Relaxed structures from a DFT study of Ni on Ta's site at the top of the slip by 1/2[1-11] on (110) in Ta (Im-3m)

They can include metastable forms and reference structures, such as a clean host or a free molecule. Learned potentials proposed many of the starting structures, and made any amorphous part.

A guest at one site (NiTa107), relaxed in r2SCAN with the slip held:
108
Lattice="7.6326 -5.3971 0 1.9081 10.7941 0 -1.4311 0 21.1746" pbc="T T T"
Ta 5.723 -4.046 1.103
Ta 1.91 -1.351 1.102
Ta 4.769 -1.348 1.096
Ta 7.632 -1.348 1.103
Ta 6.679 1.346 1.104
Ta 0.956 1.355 1.095
Ta 3.819 1.352 1.103
Ta 2.863 4.05 1.105
Ta 5.723 4.046 1.103
Ta 8.585 4.045 1.096
Ta 1.909 6.744 1.106
Ta 4.77 6.744 1.097
Ta 3.818 -2.7 3.42
Ta 6.697 -2.702 3.447
Ta 0.002 -0.002 3.435
Ta 2.858 0.016 3.438
Ta 6.685 5.379 3.439
Ta 2.848 8.098 3.449
Ta 5.728 -0.005 3.455
Ta 1.91 2.709 3.453
Ta 4.768 2.699 3.453
Ta 7.629 2.692 3.454
Ta 0.951 5.399 3.46
Ta 3.81 5.402 3.456
Ta 5.713 -4.031 5.725
Ta 1.924 -1.367 5.724
Ta 4.775 -1.358 5.766
Ta 7.635 -1.371 5.791
Ta 0.961 1.324 5.77
Ta 3.821 1.349 5.777
Ta 6.683 1.339 5.788
Ta 5.719 4.046 5.778
Ta 2.855 4.06 5.786
Ta 8.581 4.074 5.773
Ta 1.903 6.77 5.791
Ta 4.765 6.752 5.766
Ni 0.009 -0.001 7.88
Ta 2.838 0.008 8.049
Ta 6.701 5.387 8.049
Ta 6.734 -2.891 8.118
Ta 3.818 -2.7 8.098
Ta 5.713 -0.112 8.134
Ta 1.928 2.711 8.125
Ta 4.768 2.699 8.117
Ta 7.612 2.691 8.127
Ta 0.952 5.4 8.141
Ta 3.824 5.51 8.134
Ta 2.805 8.284 8.114
Ta 5.264 -2.693 10.549
Ta 1.373 0.035 10.466
Ta 8.163 5.368 10.466
Ta 4.276 8.101 10.546
Ta 4.24 0.009 10.566
Ta 7.131 0.016 10.608
Ta 3.339 2.702 10.599
Ta 6.201 2.69 10.597
Ta 0.483 2.767 10.608
Ta 2.412 5.372 10.607
Ta 5.302 5.392 10.565
Ta 1.428 8.019 10.607
Ta 3.336 -1.361 12.915
Ta 6.192 -1.353 12.931
Ta -0.486 1.338 12.886
Ta 2.369 1.33 12.903
Ta 5.233 1.347 12.927
Ta 1.433 4.045 12.935
Ta 4.306 4.053 12.925
Ta 7.171 4.066 12.9
Ta 0.474 6.749 12.937
Ta 3.347 6.753 12.929
Ta 6.207 6.757 12.914
Ta 2.397 9.453 12.886
Ta 5.252 -2.703 15.237
Ta 1.429 -0.004 15.234
Ta 4.291 -0.007 15.239
Ta 0.481 2.688 15.239
Ta 3.343 2.693 15.244
Ta 6.197 2.705 15.242
Ta 5.25 5.404 15.237
Ta 8.112 5.402 15.233
Ta 1.427 8.104 15.237
Ta 4.289 8.1 15.237
Ta 7.153 -0.001 15.252
Ta 2.387 5.399 15.252
Ta 3.341 -1.349 17.586
Ta 6.204 -1.349 17.591
Ta -0.473 1.349 17.585
Ta 2.386 1.349 17.587
Ta 5.248 1.35 17.594
Ta 1.432 4.047 17.593
Ta 4.289 4.048 17.59
Ta 7.152 4.048 17.586
Ta 0.476 6.747 17.591
Ta 3.337 6.749 17.59
Ta 6.203 6.747 17.585
Ta 2.384 9.443 17.582
Ta 5.249 -2.701 19.932
Ta 1.428 0 19.928
Ta 4.293 0 19.935
Ta 7.154 0.001 19.933
Ta 0.479 2.699 19.93
Ta 3.341 2.7 19.934
Ta 6.2 2.698 19.932
Ta 2.384 5.397 19.935
Ta 5.251 5.396 19.93
Ta 8.109 5.396 19.926
Ta 1.431 8.097 19.932
Ta 4.294 8.096 19.926

A guest at one site (NiTa107), relaxed in r2SCAN with the slip held:
108
Lattice="7.6326 -5.3971 0 1.9081 10.7941 0 -1.4311 0 21.1746" pbc="T T T"
Ta 5.733 -4.054 1.109
Ta 4.768 -1.35 1.074
Ta 7.64 -1.352 1.108
Ta 1.9 -1.345 1.11
Ta 6.676 1.344 1.105
Ta 0.955 1.351 1.11
Ta 3.808 1.355 1.106
Ta 2.86 4.045 1.113
Ta 5.725 4.048 1.104
Ta 8.59 4.049 1.113
Ta 1.909 6.745 1.106
Ta 4.774 6.751 1.107
Ta 3.822 -2.694 3.449
Ta 6.671 -2.694 3.418
Ta 2.871 -0.006 3.418
Ta 5.719 -0.004 3.448
Ta 4.761 2.695 3.449
Ta 7.635 2.701 3.447
Ta 3.813 5.395 3.446
Ta 0.014 0.018 3.459
Ta 1.895 2.679 3.461
Ta 0.95 5.386 3.454
Ta 6.688 5.403 3.45
Ta 2.865 8.106 3.454
Ta 5.766 -4.044 5.745
Ni 0.955 1.347 5.693
Ta 3.774 1.348 5.742
Ta 7.642 -1.4 5.753
Ta 1.897 -1.299 5.753
Ta 4.77 -1.35 5.753
Ta 6.663 1.326 5.753
Ta 5.725 4.048 5.757
Ta 8.578 4.034 5.752
Ta 2.871 4.063 5.753
Ta 1.909 6.747 5.758
Ta 4.786 6.769 5.753
Ta 0.014 0.016 8.038
Ta 1.894 2.683 8.041
Ta 3.811 -2.691 8.085
Ta 6.663 -2.696 8.107
Ta 2.877 -0.004 8.102
Ta 5.733 -0.01 8.084
Ta 4.757 2.678 8.083
Ta 7.636 2.709 8.092
Ta 0.953 5.38 8.091
Ta 3.812 5.388 8.093
Ta 6.689 5.413 8.083
Ta 2.865 8.117 8.089
Ta 1.427 -0.006 10.547
Ta 5.244 -2.701 10.584
Ta 4.298 0.005 10.58
Ta 7.154 0.012 10.576
Ta 0.481 2.703 10.55
Ta 3.328 2.697 10.555
Ta 6.199 2.705 10.571
Ta 2.384 5.394 10.58
Ta 5.251 5.396 10.573
Ta 8.122 5.397 10.553
Ta 1.432 8.091 10.579
Ta 4.293 8.085 10.575
Ta 3.34 -1.348 12.925
Ta 6.203 -1.349 12.925
Ta 2.382 1.346 12.918
Ta -0.475 1.351 12.918
Ta 5.244 1.352 12.923
Ta 1.431 4.043 12.921
Ta 4.29 4.049 12.924
Ta 7.157 4.047 12.922
Ta 0.479 6.745 12.927
Ta 3.339 6.747 12.928
Ta 6.205 6.746 12.924
Ta 2.385 9.448 12.919
Ta 5.248 -2.698 15.245
Ta 1.429 0 15.241
Ta 4.292 -0.001 15.246
Ta 7.158 -0.001 15.249
Ta 0.479 2.697 15.246
Ta 3.341 2.699 15.243
Ta 6.201 2.697 15.249
Ta 2.387 5.397 15.249
Ta 5.247 5.398 15.246
Ta 8.108 5.399 15.244
Ta 1.429 8.096 15.248
Ta 4.292 8.098 15.249
Ta 6.204 -1.352 17.596
Ta 3.337 -1.349 17.592
Ta -0.479 1.35 17.595
Ta 2.383 1.35 17.592
Ta 5.25 1.348 17.594
Ta 1.435 4.048 17.594
Ta 4.294 4.048 17.591
Ta 7.154 4.047 17.593
Ta 0.478 6.745 17.593
Ta 3.338 6.747 17.595
Ta 6.202 6.747 17.594
Ta 2.382 9.447 17.595
Ta 5.247 -2.697 19.942
Ta 1.431 -0.002 19.941
Ta 4.294 0.001 19.928
Ta 7.155 -0.001 19.937
Ta 0.481 2.699 19.934
Ta 3.342 2.7 19.936
Ta 6.202 2.698 19.94
Ta 2.386 5.397 19.94
Ta 5.247 5.398 19.937
Ta 8.107 5.396 19.935
Ta 1.429 8.097 19.938
Ta 4.291 8.095 19.928

A guest at one site (NiTa107), relaxed in r2SCAN with the slip held:
108
Lattice="7.6326 -5.3971 0 1.9081 10.7941 0 -1.4311 0 21.1746" pbc="T T T"
Ta 5.719 -4.043 1.085
Ta 1.915 -1.356 1.085
Ta 4.766 -1.356 1.106
Ta 7.629 -1.361 1.109
Ta 0.944 1.333 1.13
Ta 3.805 1.342 1.108
Ta 6.683 1.354 1.104
Ta 2.857 4.043 1.104
Ta 5.735 4.056 1.11
Ta 8.597 4.064 1.128
Ta 1.911 6.758 1.109
Ta 4.775 6.752 1.106
Ta 3.817 -2.698 3.427
Ta 6.688 -2.736 3.429
Ni 0 0 3.429
Ta 2.824 -0.005 3.427
Ta 5.705 -0.023 3.431
Ta 1.918 2.716 3.432
Ta 4.77 2.698 3.434
Ta 7.622 2.682 3.431
Ta 0.954 5.397 3.433
Ta 3.835 5.419 3.43
Ta 6.717 5.402 3.43
Ta 2.853 8.134 3.429
Ta 4.769 -1.354 5.734
Ta 7.631 -1.361 5.733
Ta 0.942 1.328 5.707
Ta 3.806 1.341 5.734
Ta 6.683 1.355 5.738
Ta 2.857 4.043 5.738
Ta 5.733 4.054 5.734
Ta 8.598 4.069 5.707
Ta 1.911 6.759 5.733
Ta 4.773 6.75 5.733
Ta 5.715 -4.04 5.751
Ta 1.918 -1.356 5.752
Ta 3.817 -2.7 8.104
Ta 6.684 -2.703 8.083
Ta 0.001 -0.001 8.071
Ta 2.859 -0.005 8.078
Ta 5.727 -0.001 8.086
Ta 1.905 2.687 8.075
Ta 4.77 2.698 8.084
Ta 7.635 2.713 8.075
Ta 0.953 5.398 8.086
Ta 3.813 5.398 8.085
Ta 6.684 5.402 8.078
Ta 2.857 8.099 8.084
Ta 5.251 -2.697 10.576
Ta 1.427 0 10.57
Ta 4.291 0.002 10.572
Ta 7.155 0.001 10.577
Ta 0.479 2.7 10.569
Ta 3.339 2.702 10.572
Ta 6.201 2.695 10.572
Ta 2.386 5.397 10.576
Ta 5.249 5.394 10.572
Ta 8.113 5.397 10.57
Ta 1.429 8.095 10.569
Ta 4.292 8.094 10.576
Ta 3.341 -1.349 12.927
Ta 6.202 -1.35 12.931
Ta -0.475 1.348 12.928
Ta 2.387 1.349 12.925
Ta 5.249 1.349 12.93
Ta 1.431 4.046 12.929
Ta 4.291 4.048 12.927
Ta 7.153 4.049 12.929
Ta 0.476 6.746 12.929
Ta 3.339 6.747 12.929
Ta 6.2 6.746 12.927
Ta 2.385 9.446 12.925
Ta 3.339 2.698 15.25
Ta 4.292 8.096 15.247
Ta 5.249 -2.701 15.253
Ta 1.431 0.001 15.25
Ta 4.296 -0.001 15.251
Ta 7.156 0.001 15.25
Ta 0.479 2.698 15.252
Ta 6.201 2.698 15.253
Ta 2.384 5.395 15.251
Ta 5.247 5.397 15.251
Ta 8.108 5.398 15.254
Ta 1.429 8.098 15.251
Ta 3.341 -1.349 17.592
Ta 6.202 -1.349 17.601
Ta -0.477 1.349 17.6
Ta 2.387 1.349 17.6
Ta 5.249 1.35 17.601
Ta 1.431 4.045 17.601
Ta 4.292 4.048 17.6
Ta 7.153 4.049 17.6
Ta 0.477 6.746 17.6
Ta 3.337 6.748 17.592
Ta 6.201 6.748 17.603
Ta 2.385 9.443 17.603
Ta 5.254 -2.704 19.948
Ta 1.423 0.003 19.947
Ta 4.291 -0.002 19.941
Ta 7.155 0.001 19.944
Ta 3.339 2.699 19.944
Ta 2.387 5.4 19.941
Ta 5.256 5.394 19.948
Ta 1.426 8.102 19.947
Ta 4.293 8.095 19.914
Ta 0.474 2.692 19.954
Ta 6.204 2.705 19.953
Ta 8.11 5.397 19.956

A guest at one site (NiTa107), relaxed in r2SCAN with the slip held:
108
Lattice="7.6326 -5.3971 0 1.9081 10.7941 0 -1.4311 0 21.1746" pbc="T T T"
Ta 5.768 -4.042 1.09
Ta 7.641 -1.39 1.089
Ta 1.9 -1.31 1.089
Ta 4.77 -1.349 1.092
Ni 0.954 1.349 1.093
Ta 3.773 1.345 1.088
Ta 6.661 1.328 1.089
Ta 5.724 4.048 1.089
Ta 8.577 4.032 1.089
Ta 2.873 4.063 1.09
Ta 1.908 6.746 1.089
Ta 4.787 6.768 1.09
Ta 3.821 -2.694 3.416
Ta 6.67 -2.693 3.439
Ta 0.012 0.015 3.389
Ta 2.868 -0.004 3.437
Ta 5.719 -0.004 3.415
Ta 1.897 2.684 3.392
Ta 4.76 2.692 3.411
Ta 7.637 2.704 3.416
Ta 0.95 5.386 3.412
Ta 3.813 5.392 3.416
Ta 6.69 5.403 3.412
Ta 2.867 8.106 3.412
Ta 5.733 -4.053 5.732
Ta 7.638 -1.355 5.734
Ta 1.903 -1.344 5.734
Ta 0.953 1.35 5.721
Ta 6.677 1.348 5.735
Ta 3.807 1.355 5.73
Ta 2.858 4.045 5.728
Ta 5.725 4.048 5.734
Ta 8.591 4.05 5.729
Ta 1.907 6.746 5.734
Ta 4.773 6.747 5.735
Ta 4.77 -1.349 5.76
Ta 3.815 -2.7 8.094
Ta 6.68 -2.699 8.088
Ta 0.003 0 8.089
Ta 2.864 0.001 8.085
Ta 5.724 -0.002 8.095
Ta 1.908 2.7 8.089
Ta 4.769 2.7 8.086
Ta 7.631 2.7 8.088
Ta 0.953 5.399 8.089
Ta 3.816 5.398 8.088
Ta 6.681 5.395 8.087
Ta 2.86 8.095 8.088
Ta 5.247 -2.698 10.58
Ta 1.431 -0.001 10.578
Ta 4.294 0 10.58
Ta 7.158 0 10.58
Ta 0.478 2.697 10.58
Ta 3.342 2.699 10.578
Ta 6.204 2.7 10.579
Ta 2.386 5.396 10.581
Ta 5.245 5.397 10.577
Ta 8.107 5.399 10.581
Ta 1.429 8.096 10.581
Ta 4.291 8.096 10.578
Ta 6.205 -1.351 12.936
Ta 3.338 -1.349 12.93
Ta 2.385 1.35 12.934
Ta 5.251 1.349 12.934
Ta -0.478 1.35 12.938
Ta 1.435 4.047 12.934
Ta 4.294 4.048 12.93
Ta 7.154 4.047 12.933
Ta 0.478 6.744 12.931
Ta 3.336 6.747 12.932
Ta 6.2 6.748 12.935
Ta 2.382 9.447 12.935
Ta 4.295 0.001 15.249
Ta 4.292 8.096 15.25
Ta 5.247 -2.697 15.262
Ta 1.43 -0.002 15.261
Ta 7.157 0 15.258
Ta 0.479 2.698 15.258
Ta 3.342 2.7 15.258
Ta 6.203 2.699 15.258
Ta 2.386 5.396 15.259
Ta 5.246 5.398 15.257
Ta 8.107 5.397 15.259
Ta 1.431 8.095 15.258
Ta 6.207 -1.353 17.61
Ta 3.339 -1.349 17.578
Ta -0.477 1.349 17.619
Ta 5.243 1.348 17.604
Ta 2.377 1.354 17.609
Ta 1.427 4.042 17.615
Ta 4.293 4.049 17.605
Ta 7.16 4.053 17.615
Ta 0.477 6.745 17.606
Ta 3.343 6.749 17.604
Ta 6.21 6.742 17.609
Ta 2.38 9.449 17.609
Ta 5.237 -2.691 19.92
Ta 1.444 -0.008 19.92
Ta 4.288 -0.004 19.944
Ta 7.15 -0.011 19.947
Ta 3.328 2.692 19.946
Ta 6.205 2.705 19.94
Ta 2.38 5.391 19.94
Ta 5.259 5.404 19.947
Ta 1.435 8.108 19.946
Ta 4.298 8.1 19.945
Ta 0.463 2.679 19.97
Ta 8.125 5.415 19.968

A guest at one site (NiTa107), relaxed in r2SCAN with the slip held:
108
Lattice="7.6326 -5.3971 0 1.9081 10.7941 0 -1.4311 0 21.1746" pbc="T T T"
Ta 1.92 -1.331 1.048
Ta 5.73 -4.042 1.075
Ta 4.78 -1.357 1.097
Ta 7.628 -1.354 1.073
Ta 3.804 1.331 1.05
Ta 6.667 1.341 1.072
Ta 0.945 1.358 1.096
Ta 2.859 4.036 1.072
Ta 5.72 4.041 1.076
Ta 8.596 4.055 1.073
Ta 1.911 6.753 1.076
Ta 4.775 6.759 1.072
Ta 3.811 -2.693 3.413
Ta 6.68 -2.699 3.447
Ta 0.008 -0.002 3.413
Ta 2.862 -0.001 3.404
Ta 5.717 0.003 3.412
Ta 1.914 2.692 3.413
Ta 4.767 2.694 3.406
Ta 7.633 2.698 3.419
Ta 0.952 5.395 3.418
Ta 3.816 5.397 3.417
Ta 6.68 5.399 3.418
Ta 2.865 8.102 3.405
Ta 5.721 -4.049 5.748
Ta 4.772 -1.352 5.736
Ta 1.907 -1.348 5.74
Ta 7.636 -1.349 5.748
Ta 0.953 1.35 5.737
Ta 3.818 1.348 5.74
Ta 6.68 1.347 5.741
Ta 2.863 4.047 5.739
Ta 5.722 4.046 5.739
Ta 8.585 4.05 5.741
Ta 4.77 6.748 5.74
Ta 1.909 6.75 5.739
Ta 3.814 -2.699 8.093
Ta 6.681 -2.699 8.098
Ta 0 0.002 8.095
Ta 2.865 0.001 8.095
Ta 5.726 -0.001 8.093
Ta 1.91 2.699 8.096
Ta 4.77 2.696 8.095
Ta 7.632 2.699 8.096
Ta 0.957 5.398 8.095
Ta 3.815 5.397 8.097
Ta 6.674 5.396 8.095
Ta 2.859 8.098 8.096
Ta 5.245 -2.698 10.583
Ta 1.429 -0.001 10.585
Ta 4.294 -0.002 10.585
Ta 7.16 0.001 10.585
Ta 0.479 2.699 10.587
Ta 3.342 2.696 10.585
Ta 6.202 2.698 10.584
Ta 2.387 5.397 10.583
Ta 5.244 5.396 10.585
Ta 8.108 5.398 10.587
Ta 1.431 8.098 10.586
Ta 4.292 8.095 10.585
Ta 3.34 -1.35 12.943
Ta 6.205 -1.348 12.932
Ta 2.386 1.348 12.94
Ta 5.249 1.347 12.939
Ta -0.479 1.352 12.944
Ta 1.431 4.046 12.94
Ta 4.293 4.044 12.941
Ta 7.154 4.05 12.94
Ta 0.479 6.748 12.941
Ta 3.339 6.748 12.941
Ta 6.198 6.746 12.932
Ta 2.384 9.446 12.94
Ta 5.246 -2.698 15.234
Ta 1.431 0.001 15.276
Ta 4.286 0.002 15.267
Ta 7.154 -0.002 15.262
Ta 0.483 2.693 15.267
Ta 3.337 2.692 15.275
Ta 6.201 2.699 15.261
Ta 2.385 5.397 15.263
Ta 5.25 5.399 15.262
Ta 8.117 5.394 15.268
Ta 1.435 8.1 15.275
Ta 4.288 8.103 15.267
Ta 3.349 -1.358 17.584
Ta 6.195 -1.355 17.605
Ta 2.373 1.331 17.632
Ta 5.238 1.342 17.608
Ta -0.486 1.357 17.583
Ta 1.427 4.035 17.609
Ta 4.29 4.041 17.604
Ta 7.167 4.056 17.609
Ta 0.481 6.753 17.604
Ta 3.342 6.758 17.609
Ta 6.206 6.752 17.607
Ta 2.397 9.464 17.63
Ta 5.247 -2.699 19.927
Ni 1.431 0 19.927
Ta 4.251 -0.006 19.926
Ta 7.139 -0.022 19.926
Ta 0.486 2.66 19.927
Ta 3.35 2.712 19.927
Ta 6.201 2.699 19.927
Ta 2.385 5.397 19.927
Ta 5.264 5.419 19.929
Ta 8.152 5.403 19.929
Ta 1.42 8.082 19.928
Ta 4.285 8.134 19.927
